Relaxed crystal structures

Sc7WMo12O48 (P1), relaxed in r2SCAN:
{"group": "P1", "cell": {"a": 9.574, "b": 9.67, "c": 13.303, "alpha": 89.87, "beta": 89.85, "gamma": 89.99}, "sites": [["W", "1a", 0.2484, 0.0322, 0.1163], ["Sc", "1a", 0.7508, 0.9668, 0.8814], ["Sc", "1a", 0.251, 0.5357, 0.3804], ["Sc", "1a", 0.7498, 0.4644, 0.6194], ["Sc", "1a", 0.2511, 0.9654, 0.6178], ["Sc", "1a", 0.7496, 0.0359, 0.3803], ["Sc", "1a", 0.2483, 0.4684, 0.8815], ["Sc", "1a", 0.7494, 0.5334, 0.1204], ["Mo", "1a", 0.9745, 0.2495, 0.0016], ["Mo", "1a", 0.0261, 0.7523, 0.0038], ["Mo", "1a", 0.5253, 0.7502, 0.5007], ["Mo", "1a", 0.4759, 0.2501, 0.4993], ["Mo", "1a", 0.3968, 0.3785, 0.1436], ["Mo", "1a", 0.6053, 0.6163, 0.8562], ["Mo", "1a", 0.1078, 0.884, 0.3528], ["Mo", "1a", 0.8954, 0.1196, 0.644], ["Mo", "1a", 0.1026, 0.6195, 0.6443], ["Mo", "1a", 0.8957, 0.3828, 0.3549], ["Mo", "1a", 0.3912, 0.1165, 0.8572], ["Mo", "1a", 0.6008, 0.8797, 0.1442], ["O", "1a", 0.3229, 0.4289, 0.0287], ["O", "1a", 0.681, 0.5695, 0.9718], ["O", "1a", 0.186, 0.9278, 0.4683], ["O", "1a", 0.8188, 0.0801, 0.5274], ["O", "1a", 0.1725, 0.5764, 0.5261], ["O", "1a", 0.8281, 0.4218, 0.4745], ["O", "1a", 0.3175, 0.0707, 0.9764], ["O", "1a", 0.6753, 0.9237, 0.0275], ["O", "1a", 0.1392, 0.8722, 0.0656], ["O", "1a", 0.8622, 0.134, 0.9392], ["O", "1a", 0.3671, 0.3744, 0.4425], ["O", "1a", 0.6322, 0.6254, 0.5588], ["O", "1a", 0.3736, 0.1244, 0.5606], ["O", "1a", 0.6298, 0.8762, 0.4415], ["O", "1a", 0.1276, 0.6272, 0.9406], ["O", "1a", 0.8772, 0.3728, 0.0699], ["O", "1a", 0.0849, 0.1546, 0.0856], ["O", "1a", 0.9238, 0.8421, 0.9152], ["O", "1a", 0.4181, 0.6705, 0.4102], ["O", "1a", 0.5843, 0.3297, 0.5889], ["O", "1a", 0.4181, 0.8279, 0.5926], ["O", "1a", 0.5809, 0.1719, 0.4063], ["O", "1a", 0.0816, 0.3324, 0.9121], ["O", "1a", 0.9145, 0.6731, 0.0929], ["O", "1a", 0.4179, 0.9179, 0.1397], ["O", "1a", 0.5728, 0.0869, 0.8611], ["O", "1a", 0.0777, 0.4102, 0.3549], ["O", "1a", 0.9208, 0.5924, 0.6437], ["O", "1a", 0.0771, 0.092, 0.6363], ["O", "1a", 0.926, 0.9129, 0.3605], ["O", "1a", 0.4225, 0.5949, 0.8624], ["O", "1a", 0.5799, 0.3988, 0.1392], ["O", "1a", 0.3528, 0.2002, 0.1628], ["O", "1a", 0.644, 0.791, 0.8307], ["O", "1a", 0.1392, 0.7079, 0.3274], ["O", "1a", 0.8644, 0.2949, 0.6723], ["O", "1a", 0.1345, 0.7958, 0.668], ["O", "1a", 0.862, 0.2076, 0.3273], ["O", "1a", 0.3604, 0.2937, 0.8342], ["O", "1a", 0.6255, 0.7011, 0.1667], ["O", "1a", 0.3267, 0.482, 0.2406], ["O", "1a", 0.6742, 0.5098, 0.761], ["O", "1a", 0.1801, 0.988, 0.2538], ["O", "1a", 0.8226, 0.0132, 0.7383], ["O", "1a", 0.1806, 0.5156, 0.738], ["O", "1a", 0.8158, 0.4917, 0.2653], ["O", "1a", 0.3153, 0.0141, 0.7621], ["O", "1a", 0.679, 0.9802, 0.2393]]}

AuSc7Mo12O48 (P1), relaxed in r2SCAN:
{"group": "P1", "cell": {"a": 9.535, "b": 9.681, "c": 13.273, "alpha": 90.22, "beta": 90.37, "gamma": 89.84}, "sites": [["Au", "1a", 0.2493, 0.0335, 0.117], ["Sc", "1a", 0.7519, 0.9666, 0.8843], ["Sc", "1a", 0.2511, 0.5331, 0.3802], ["Sc", "1a", 0.7476, 0.4664, 0.6188], ["Sc", "1a", 0.2491, 0.9651, 0.6183], ["Sc", "1a", 0.7505, 0.033, 0.3802], ["Sc", "1a", 0.2497, 0.4657, 0.8795], ["Sc", "1a", 0.7502, 0.5337, 0.1201], ["Mo", "1a", 0.9753, 0.2497, 0.0065], ["Mo", "1a", 0.0268, 0.7481, -0.0027], ["Mo", "1a", 0.5267, 0.7478, 0.4934], ["Mo", "1a", 0.4731, 0.2507, 0.505], ["Mo", "1a", 0.3963, 0.3748, 0.1446], ["Mo", "1a", 0.6043, 0.6213, 0.8553], ["Mo", "1a", 0.1054, 0.8822, 0.3525], ["Mo", "1a", 0.8951, 0.1184, 0.6468], ["Mo", "1a", 0.1055, 0.6185, 0.6428], ["Mo", "1a", 0.8939, 0.3806, 0.3575], ["Mo", "1a", 0.3939, 0.117, 0.8557], ["Mo", "1a", 0.6029, 0.8815, 0.1448], ["O", "1a", 0.3345, 0.4171, 0.0234], ["O", "1a", 0.6641, 0.5775, 0.9767], ["O", "1a", 0.1582, 0.9226, 0.4764], ["O", "1a", 0.8358, 0.0709, 0.5257], ["O", "1a", 0.1929, 0.5787, 0.5299], ["O", "1a", 0.8044, 0.4228, 0.469], ["O", "1a", 0.2957, 0.0728, 0.963], ["O", "1a", 0.6904, 0.9271, 0.0333], ["O", "1a", 0.1061, 0.8779, 0.0712], ["O", "1a", 0.8914, 0.1147, 0.9403], ["O", "1a", 0.3825, 0.3798, 0.4375], ["O", "1a", 0.6168, 0.6202, 0.5627], ["O", "1a", 0.352, 0.1368, 0.5597], ["O", "1a", 0.6478, 0.8604, 0.4374], ["O", "1a", 0.1527, 0.6419, 0.9386], ["O", "1a", 0.8479, 0.3579, 0.0604], ["O", "1a", 0.0838, 0.1858, 0.1049], ["O", "1a", 0.9161, 0.8219, 0.9047], ["O", "1a", 0.4213, 0.6709, 0.3991], ["O", "1a", 0.5791, 0.3261, 0.5997], ["O", "1a", 0.4183, 0.8411, 0.5762], ["O", "1a", 0.5816, 0.1586, 0.4214], ["O", "1a", 0.0775, 0.3455, 0.9214], ["O", "1a", 0.9247, 0.6469, 0.0784], ["O", "1a", 0.419, 0.8874, 0.1252], ["O", "1a", 0.5755, 0.0974, 0.8785], ["O", "1a", 0.0756, 0.4044, 0.3759], ["O", "1a", 0.9232, 0.5961, 0.6262], ["O", "1a", 0.0763, 0.0856, 0.6563], ["O", "1a", 0.924, 0.9142, 0.3401], ["O", "1a", 0.424, 0.5852, 0.8464], ["O", "1a", 0.5742, 0.4188, 0.1548], ["O", "1a", 0.3858, 0.1942, 0.1647], ["O", "1a", 0.6302, 0.7996, 0.8353], ["O", "1a", 0.1367, 0.7049, 0.3295], ["O", "1a", 0.8671, 0.2967, 0.6657], ["O", "1a", 0.1427, 0.7916, 0.6743], ["O", "1a", 0.8585, 0.2065, 0.3278], ["O", "1a", 0.3557, 0.2901, 0.8253], ["O", "1a", 0.6508, 0.711, 0.1755], ["O", "1a", 0.3004, 0.4684, 0.2356], ["O", "1a", 0.6954, 0.5227, 0.7646], ["O", "1a", 0.2012, 0.9881, 0.2697], ["O", "1a", 0.8051, 0.0222, 0.7388], ["O", "1a", 0.1654, 0.5078, 0.7393], ["O", "1a", 0.8351, 0.489, 0.2597], ["O", "1a", 0.3427, 0.0076, 0.7559], ["O", "1a", 0.6552, 0.9947, 0.2421]]}

Sc7NbMo12O48 (P1), relaxed in r2SCAN:
{"group": "P1", "cell": {"a": 9.584, "b": 9.693, "c": 13.311, "alpha": 90.02, "beta": 89.86, "gamma": 89.99}, "sites": [["Nb", "1a", 0.2495, 0.033, 0.1181], ["Sc", "1a", 0.7493, 0.9663, 0.881], ["Sc", "1a", 0.2508, 0.5345, 0.3811], ["Sc", "1a", 0.7495, 0.465, 0.6189], ["Sc", "1a", 0.2508, 0.9654, 0.6181], ["Sc", "1a", 0.7497, 0.0349, 0.381], ["Sc", "1a", 0.2491, 0.4671, 0.8808], ["Sc", "1a", 0.7509, 0.5335, 0.1194], ["Mo", "1a", 0.9748, 0.25, -0.0006], ["Mo", "1a", 0.025, 0.7519, 0.0014], ["Mo", "1a", 0.5251, 0.7501, 0.5006], ["Mo", "1a", 0.4755, 0.2497, 0.4995], ["Mo", "1a", 0.3962, 0.3805, 0.1435], ["Mo", "1a", 0.6044, 0.6174, 0.8559], ["Mo", "1a", 0.1055, 0.8802, 0.3549], ["Mo", "1a", 0.8954, 0.12, 0.6443], ["Mo", "1a", 0.1027, 0.6195, 0.6447], ["Mo", "1a", 0.8965, 0.3815, 0.3549], ["Mo", "1a", 0.3929, 0.1185, 0.8559], ["Mo", "1a", 0.6038, 0.8798, 0.1447], ["O", "1a", 0.3196, 0.4276, 0.0289], ["O", "1a", 0.6797, 0.5722, 0.9718], ["O", "1a", 0.1829, 0.925, 0.4705], ["O", "1a", 0.8191, 0.0788, 0.5281], ["O", "1a", 0.1735, 0.5756, 0.527], ["O", "1a", 0.8267, 0.4233, 0.4734], ["O", "1a", 0.32, 0.0731, 0.9745], ["O", "1a", 0.6774, 0.9241, 0.0278], ["O", "1a", 0.1362, 0.8735, 0.0631], ["O", "1a", 0.8638, 0.1315, 0.9399], ["O", "1a", 0.3678, 0.3733, 0.4415], ["O", "1a", 0.632, 0.6263, 0.5592], ["O", "1a", 0.3723, 0.1251, 0.5607], ["O", "1a", 0.6291, 0.875, 0.4402], ["O", "1a", 0.1275, 0.6258, 0.9409], ["O", "1a", 0.875, 0.3743, 0.0645], ["O", "1a", 0.0849, 0.1609, 0.0861], ["O", "1a", 0.9218, 0.8375, 0.9121], ["O", "1a", 0.4175, 0.6694, 0.4108], ["O", "1a", 0.5836, 0.3304, 0.589], ["O", "1a", 0.4186, 0.8293, 0.592], ["O", "1a", 0.581, 0.1703, 0.4076], ["O", "1a", 0.0807, 0.332, 0.9093], ["O", "1a", 0.9159, 0.6718, 0.0911], ["O", "1a", 0.4203, 0.9151, 0.1402], ["O", "1a", 0.5744, 0.0881, 0.8605], ["O", "1a", 0.0784, 0.4077, 0.3563], ["O", "1a", 0.921, 0.5924, 0.6432], ["O", "1a", 0.0768, 0.0921, 0.6374], ["O", "1a", 0.9238, 0.9102, 0.3617], ["O", "1a", 0.422, 0.5944, 0.8623], ["O", "1a", 0.5786, 0.4036, 0.1392], ["O", "1a", 0.356, 0.2023, 0.1654], ["O", "1a", 0.6413, 0.7921, 0.8305], ["O", "1a", 0.1368, 0.7043, 0.3291], ["O", "1a", 0.8638, 0.2953, 0.6712], ["O", "1a", 0.1352, 0.7953, 0.6688], ["O", "1a", 0.8626, 0.2063, 0.3288], ["O", "1a", 0.3626, 0.2955, 0.8326], ["O", "1a", 0.6309, 0.7028, 0.1682], ["O", "1a", 0.3262, 0.4845, 0.2401], ["O", "1a", 0.6745, 0.5114, 0.7609], ["O", "1a", 0.1787, 0.9834, 0.2568], ["O", "1a", 0.8224, 0.0147, 0.739], ["O", "1a", 0.1798, 0.5159, 0.7386], ["O", "1a", 0.8192, 0.488, 0.263], ["O", "1a", 0.3171, 0.0146, 0.7617], ["O", "1a", 0.6806, 0.9836, 0.2384]]}

Sc7NbMo12O48 (P1), relaxed in HSEsol:
{"group": "P1", "cell": {"a": 9.526, "b": 9.631, "c": 13.316, "alpha": 90.03, "beta": 89.93, "gamma": 89.99}, "sites": [["Nb", "1a", 0.2501, 0.0309, 0.116], ["Sc", "1a", 0.7488, 0.9678, 0.8821], ["Sc", "1a", 0.2501, 0.5329, 0.3818], ["Sc", "1a", 0.7493, 0.467, 0.6174], ["Sc", "1a", 0.2503, 0.9673, 0.6169], ["Sc", "1a", 0.7498, 0.033, 0.3821], ["Sc", "1a", 0.2499, 0.4675, 0.8816], ["Sc", "1a", 0.7514, 0.5324, 0.1178], ["Mo", "1a", 0.9741, 0.2496, 0], ["Mo", "1a", 0.0262, 0.7514, 0.0005], ["Mo", "1a", 0.5262, 0.75, 0.4999], ["Mo", "1a", 0.4738, 0.25, 0.4995], ["Mo", "1a", 0.3932, 0.3832, 0.1429], ["Mo", "1a", 0.6078, 0.6142, 0.8564], ["Mo", "1a", 0.108, 0.8843, 0.3556], ["Mo", "1a", 0.8918, 0.1162, 0.6439], ["Mo", "1a", 0.1066, 0.6158, 0.6437], ["Mo", "1a", 0.8922, 0.3849, 0.3554], ["Mo", "1a", 0.3906, 0.1152, 0.8557], ["Mo", "1a", 0.6066, 0.8835, 0.144], ["O", "1a", 0.318, 0.4347, 0.0301], ["O", "1a", 0.6821, 0.5644, 0.9702], ["O", "1a", 0.1843, 0.9342, 0.4692], ["O", "1a", 0.8167, 0.0693, 0.5297], ["O", "1a", 0.1793, 0.5667, 0.5292], ["O", "1a", 0.8207, 0.4317, 0.4709], ["O", "1a", 0.3177, 0.0679, 0.9714], ["O", "1a", 0.6813, 0.9322, 0.0299], ["O", "1a", 0.1356, 0.8701, 0.0647], ["O", "1a", 0.8657, 0.1337, 0.9371], ["O", "1a", 0.367, 0.3681, 0.4367], ["O", "1a", 0.6328, 0.6318, 0.563], ["O", "1a", 0.3697, 0.1313, 0.5642], ["O", "1a", 0.6307, 0.8693, 0.4359], ["O", "1a", 0.13, 0.6305, 0.9382], ["O", "1a", 0.8726, 0.369, 0.0669], ["O", "1a", 0.0839, 0.1583, 0.0837], ["O", "1a", 0.9219, 0.8401, 0.9148], ["O", "1a", 0.4199, 0.6628, 0.4138], ["O", "1a", 0.5806, 0.337, 0.5853], ["O", "1a", 0.42, 0.8356, 0.5868], ["O", "1a", 0.5793, 0.1639, 0.4124], ["O", "1a", 0.079, 0.3377, 0.9139], ["O", "1a", 0.9174, 0.6666, 0.0867], ["O", "1a", 0.4239, 0.9174, 0.1381], ["O", "1a", 0.5716, 0.0853, 0.8612], ["O", "1a", 0.0731, 0.4118, 0.3581], ["O", "1a", 0.9259, 0.5879, 0.641], ["O", "1a", 0.0723, 0.088, 0.6385], ["O", "1a", 0.9268, 0.9142, 0.3602], ["O", "1a", 0.4265, 0.5893, 0.8615], ["O", "1a", 0.5741, 0.4088, 0.1396], ["O", "1a", 0.355, 0.2051, 0.1597], ["O", "1a", 0.6434, 0.7897, 0.8365], ["O", "1a", 0.1404, 0.7076, 0.3356], ["O", "1a", 0.8597, 0.2922, 0.6649], ["O", "1a", 0.1391, 0.792, 0.6629], ["O", "1a", 0.8584, 0.2092, 0.3343], ["O", "1a", 0.3583, 0.2924, 0.8366], ["O", "1a", 0.6352, 0.7067, 0.1625], ["O", "1a", 0.3199, 0.4816, 0.24], ["O", "1a", 0.6793, 0.5141, 0.7599], ["O", "1a", 0.1811, 0.9812, 0.2571], ["O", "1a", 0.8188, 0.0164, 0.7402], ["O", "1a", 0.1816, 0.5175, 0.7401], ["O", "1a", 0.8168, 0.4863, 0.261], ["O", "1a", 0.3153, 0.0151, 0.7602], ["O", "1a", 0.6808, 0.9837, 0.2392]]}

Sc7Mo12TcO48 (P1), relaxed in r2SCAN:
{"group": "P1", "cell": {"a": 9.561, "b": 9.664, "c": 13.269, "alpha": 89.91, "beta": 89.79, "gamma": 89.91}, "sites": [["Tc", "1a", 0.25, 0.0336, 0.1158], ["Sc", "1a", 0.7501, 0.9672, 0.8825], ["Sc", "1a", 0.2508, 0.5365, 0.3795], ["Sc", "1a", 0.7494, 0.4639, 0.6196], ["Sc", "1a", 0.2511, 0.9655, 0.6171], ["Sc", "1a", 0.7509, 0.0349, 0.3793], ["Sc", "1a", 0.2491, 0.467, 0.8806], ["Sc", "1a", 0.7503, 0.5337, 0.1205], ["Mo", "1a", 0.9763, 0.2497, 0.0021], ["Mo", "1a", 0.0276, 0.7533, 0.0049], ["Mo", "1a", 0.5254, 0.7496, 0.4998], ["Mo", "1a", 0.476, 0.2505, 0.4988], ["Mo", "1a", 0.3978, 0.3738, 0.1432], ["Mo", "1a", 0.605, 0.6178, 0.8567], ["Mo", "1a", 0.1091, 0.8844, 0.3512], ["Mo", "1a", 0.896, 0.1191, 0.6444], ["Mo", "1a", 0.1022, 0.6209, 0.644], ["Mo", "1a", 0.8962, 0.3818, 0.3547], ["Mo", "1a", 0.3918, 0.1168, 0.8566], ["Mo", "1a", 0.5983, 0.8785, 0.1447], ["O", "1a", 0.323, 0.4229, 0.0284], ["O", "1a", 0.6823, 0.5723, 0.9722], ["O", "1a", 0.1842, 0.9271, 0.4681], ["O", "1a", 0.8201, 0.0789, 0.5275], ["O", "1a", 0.1721, 0.5785, 0.5251], ["O", "1a", 0.8291, 0.4197, 0.475], ["O", "1a", 0.3184, 0.0727, 0.9749], ["O", "1a", 0.6745, 0.9228, 0.0278], ["O", "1a", 0.1385, 0.8748, 0.066], ["O", "1a", 0.865, 0.1313, 0.9417], ["O", "1a", 0.3666, 0.3747, 0.4419], ["O", "1a", 0.633, 0.6251, 0.5579], ["O", "1a", 0.3743, 0.1234, 0.5595], ["O", "1a", 0.6295, 0.8768, 0.4414], ["O", "1a", 0.1294, 0.6273, 0.9435], ["O", "1a", 0.8776, 0.3748, 0.0687], ["O", "1a", 0.0864, 0.1611, 0.0876], ["O", "1a", 0.9239, 0.8382, 0.915], ["O", "1a", 0.4193, 0.6697, 0.4084], ["O", "1a", 0.5828, 0.3305, 0.5895], ["O", "1a", 0.4168, 0.8259, 0.592], ["O", "1a", 0.5831, 0.1739, 0.4062], ["O", "1a", 0.0812, 0.3335, 0.911], ["O", "1a", 0.9166, 0.6743, 0.0941], ["O", "1a", 0.4165, 0.9113, 0.139], ["O", "1a", 0.5743, 0.0889, 0.8614], ["O", "1a", 0.0781, 0.4108, 0.354], ["O", "1a", 0.9205, 0.5923, 0.6438], ["O", "1a", 0.0784, 0.0936, 0.637], ["O", "1a", 0.926, 0.9115, 0.3578], ["O", "1a", 0.4222, 0.5955, 0.8643], ["O", "1a", 0.5801, 0.3981, 0.1376], ["O", "1a", 0.3597, 0.1952, 0.1652], ["O", "1a", 0.6429, 0.7924, 0.8301], ["O", "1a", 0.1412, 0.7082, 0.324], ["O", "1a", 0.8631, 0.2942, 0.6731], ["O", "1a", 0.1325, 0.7974, 0.6681], ["O", "1a", 0.8639, 0.2066, 0.3266], ["O", "1a", 0.3615, 0.2943, 0.8322], ["O", "1a", 0.6264, 0.7005, 0.1679], ["O", "1a", 0.3274, 0.4782, 0.2392], ["O", "1a", 0.6734, 0.5106, 0.7613], ["O", "1a", 0.1812, 0.9903, 0.2554], ["O", "1a", 0.8242, 0.0123, 0.7392], ["O", "1a", 0.1812, 0.5178, 0.7379], ["O", "1a", 0.8146, 0.4907, 0.2657], ["O", "1a", 0.3175, 0.0125, 0.7619], ["O", "1a", 0.6747, 0.9825, 0.2391]]}

PtSc7Mo12O48 (P1), relaxed in r2SCAN:
{"group": "P1", "cell": {"a": 9.544, "b": 9.638, "c": 13.322, "alpha": 90.4, "beta": 90.28, "gamma": 89.91}, "sites": [["Pt", "1a", 0.2507, 0.0365, 0.1164], ["Sc", "1a", 0.7515, 0.97, 0.8835], ["Sc", "1a", 0.2485, 0.5354, 0.3787], ["Sc", "1a", 0.7462, 0.4634, 0.6185], ["Sc", "1a", 0.2492, 0.964, 0.616], ["Sc", "1a", 0.7494, 0.0338, 0.3797], ["Sc", "1a", 0.2497, 0.4691, 0.8801], ["Sc", "1a", 0.7513, 0.5365, 0.1209], ["Mo", "1a", 0.9831, 0.2498, 0.0075], ["Mo", "1a", 0.0279, 0.7551, 0.006], ["Mo", "1a", 0.5242, 0.7475, 0.4953], ["Mo", "1a", 0.4735, 0.25, 0.4992], ["Mo", "1a", 0.3988, 0.3705, 0.1424], ["Mo", "1a", 0.6057, 0.6207, 0.857], ["Mo", "1a", 0.1015, 0.88, 0.3536], ["Mo", "1a", 0.8962, 0.1184, 0.6458], ["Mo", "1a", 0.1023, 0.6202, 0.6438], ["Mo", "1a", 0.8926, 0.3804, 0.3553], ["Mo", "1a", 0.4, 0.1243, 0.8498], ["Mo", "1a", 0.5924, 0.8829, 0.143], ["O", "1a", 0.3261, 0.4178, 0.0266], ["O", "1a", 0.6814, 0.5736, 0.9727], ["O", "1a", 0.16, 0.9147, 0.477], ["O", "1a", 0.8278, 0.0743, 0.5266], ["O", "1a", 0.1794, 0.5795, 0.5273], ["O", "1a", 0.8177, 0.4173, 0.4728], ["O", "1a", 0.312, 0.0767, 0.9586], ["O", "1a", 0.6734, 0.9295, 0.03], ["O", "1a", 0.1247, 0.884, 0.0714], ["O", "1a", 0.8822, 0.1222, 0.9464], ["O", "1a", 0.3732, 0.38, 0.4409], ["O", "1a", 0.6252, 0.6195, 0.5558], ["O", "1a", 0.3616, 0.1246, 0.5507], ["O", "1a", 0.6343, 0.8718, 0.4402], ["O", "1a", 0.1387, 0.6348, 0.9459], ["O", "1a", 0.8725, 0.3694, 0.0682], ["O", "1a", 0.0961, 0.1748, 0.0999], ["O", "1a", 0.9194, 0.8322, 0.9151], ["O", "1a", 0.4183, 0.6713, 0.4013], ["O", "1a", 0.5794, 0.3238, 0.5946], ["O", "1a", 0.4151, 0.8279, 0.5845], ["O", "1a", 0.5833, 0.1713, 0.4095], ["O", "1a", 0.0824, 0.3365, 0.9167], ["O", "1a", 0.9205, 0.6684, 0.0925], ["O", "1a", 0.407, 0.9008, 0.1319], ["O", "1a", 0.5832, 0.1023, 0.8667], ["O", "1a", 0.0749, 0.4067, 0.3623], ["O", "1a", 0.9198, 0.5938, 0.6361], ["O", "1a", 0.0786, 0.0926, 0.6463], ["O", "1a", 0.9182, 0.9091, 0.3464], ["O", "1a", 0.423, 0.5957, 0.862], ["O", "1a", 0.5794, 0.4062, 0.142], ["O", "1a", 0.377, 0.1884, 0.1623], ["O", "1a", 0.6389, 0.7974, 0.8336], ["O", "1a", 0.1379, 0.704, 0.3231], ["O", "1a", 0.8634, 0.2951, 0.6709], ["O", "1a", 0.1362, 0.795, 0.6738], ["O", "1a", 0.8595, 0.2055, 0.3245], ["O", "1a", 0.3621, 0.3007, 0.8249], ["O", "1a", 0.6311, 0.7074, 0.1672], ["O", "1a", 0.3175, 0.4683, 0.2378], ["O", "1a", 0.6777, 0.517, 0.7609], ["O", "1a", 0.1887, 0.9924, 0.2731], ["O", "1a", 0.8192, 0.0154, 0.7399], ["O", "1a", 0.1728, 0.5139, 0.7393], ["O", "1a", 0.8191, 0.4917, 0.2644], ["O", "1a", 0.3403, 0.0165, 0.7511], ["O", "1a", 0.6593, 0.9885, 0.2398]]}

Sc7TaMo12O48 (P1), relaxed in r2SCAN:
{"group": "P1", "cell": {"a": 9.584, "b": 9.68, "c": 13.327, "alpha": 89.73, "beta": 89.91, "gamma": 89.97}, "sites": [["Ta", "1a", 0.2493, 0.0306, 0.1173], ["Sc", "1a", 0.7511, 0.9665, 0.882], ["Sc", "1a", 0.2503, 0.5357, 0.3816], ["Sc", "1a", 0.7496, 0.4643, 0.619], ["Sc", "1a", 0.2511, 0.9654, 0.6186], ["Sc", "1a", 0.7499, 0.0354, 0.3808], ["Sc", "1a", 0.2497, 0.4677, 0.8807], ["Sc", "1a", 0.75, 0.5327, 0.1196], ["Mo", "1a", 0.9744, 0.2495, 0.0014], ["Mo", "1a", 0.0274, 0.7509, 0.0024], ["Mo", "1a", 0.5247, 0.75, 0.5003], ["Mo", "1a", 0.4758, 0.25, 0.4994], ["Mo", "1a", 0.3954, 0.3803, 0.1446], ["Mo", "1a", 0.6058, 0.6158, 0.8559], ["Mo", "1a", 0.1074, 0.8832, 0.3544], ["Mo", "1a", 0.8953, 0.119, 0.6441], ["Mo", "1a", 0.1027, 0.6189, 0.6443], ["Mo", "1a", 0.8959, 0.3828, 0.3552], ["Mo", "1a", 0.3919, 0.1155, 0.8571], ["Mo", "1a", 0.6047, 0.8801, 0.1447], ["O", "1a", 0.3239, 0.4304, 0.0292], ["O", "1a", 0.6798, 0.5678, 0.9717], ["O", "1a", 0.1839, 0.9277, 0.4697], ["O", "1a", 0.8195, 0.0786, 0.5277], ["O", "1a", 0.1734, 0.5759, 0.5266], ["O", "1a", 0.8267, 0.4231, 0.4737], ["O", "1a", 0.3171, 0.0691, 0.9769], ["O", "1a", 0.6803, 0.9247, 0.0284], ["O", "1a", 0.1405, 0.8731, 0.066], ["O", "1a", 0.8657, 0.1326, 0.938], ["O", "1a", 0.3683, 0.3746, 0.4414], ["O", "1a", 0.6307, 0.6248, 0.5587], ["O", "1a", 0.3722, 0.1252, 0.5605], ["O", "1a", 0.6299, 0.8751, 0.4408], ["O", "1a", 0.131, 0.6292, 0.939], ["O", "1a", 0.8743, 0.371, 0.0689], ["O", "1a", 0.0861, 0.1554, 0.0864], ["O", "1a", 0.9245, 0.8401, 0.9142], ["O", "1a", 0.4169, 0.6711, 0.4099], ["O", "1a", 0.5839, 0.3294, 0.589], ["O", "1a", 0.4183, 0.8287, 0.5916], ["O", "1a", 0.5808, 0.1708, 0.4074], ["O", "1a", 0.0823, 0.335, 0.9137], ["O", "1a", 0.9152, 0.6708, 0.0902], ["O", "1a", 0.4197, 0.9193, 0.1382], ["O", "1a", 0.5734, 0.0862, 0.8631], ["O", "1a", 0.0779, 0.4097, 0.3563], ["O", "1a", 0.921, 0.5923, 0.6425], ["O", "1a", 0.0769, 0.0909, 0.6377], ["O", "1a", 0.9257, 0.9125, 0.3606], ["O", "1a", 0.4232, 0.594, 0.8608], ["O", "1a", 0.5776, 0.4008, 0.1406], ["O", "1a", 0.3509, 0.2006, 0.1639], ["O", "1a", 0.644, 0.7907, 0.8317], ["O", "1a", 0.1374, 0.7072, 0.3285], ["O", "1a", 0.8642, 0.2946, 0.6711], ["O", "1a", 0.1354, 0.7947, 0.6681], ["O", "1a", 0.8624, 0.2077, 0.3286], ["O", "1a", 0.3614, 0.2932, 0.8358], ["O", "1a", 0.6288, 0.7014, 0.1663], ["O", "1a", 0.3237, 0.4837, 0.2398], ["O", "1a", 0.6759, 0.5107, 0.7605], ["O", "1a", 0.1819, 0.9876, 0.2545], ["O", "1a", 0.8215, 0.0135, 0.7384], ["O", "1a", 0.1795, 0.5142, 0.738], ["O", "1a", 0.8176, 0.4904, 0.2641], ["O", "1a", 0.3173, 0.013, 0.762], ["O", "1a", 0.6803, 0.9828, 0.2395]]}
